Relaxed crystal structures

BaCu2Sn2 (I4/mmm), relaxed in r2SCAN:
{"group": "I4/mmm", "cell": {"a": 4.638, "c": 11.126}, "sites": [["Ba", "2a", 0, 0, 0], ["Cu", "4d", 0, 0.5, 0.25], ["Sn", "4e", 0, 0, 0.3632]]}

CaCu2Sn2 (I4/mmm), relaxed in r2SCAN:
{"group": "I4/mmm", "cell": {"a": 4.395, "c": 11.061}, "sites": [["Ca", "2a", 0, 0, 0], ["Cu", "4d", 0, 0.5, 0.25], ["Sn", "4e", 0, 0, 0.3717]]}
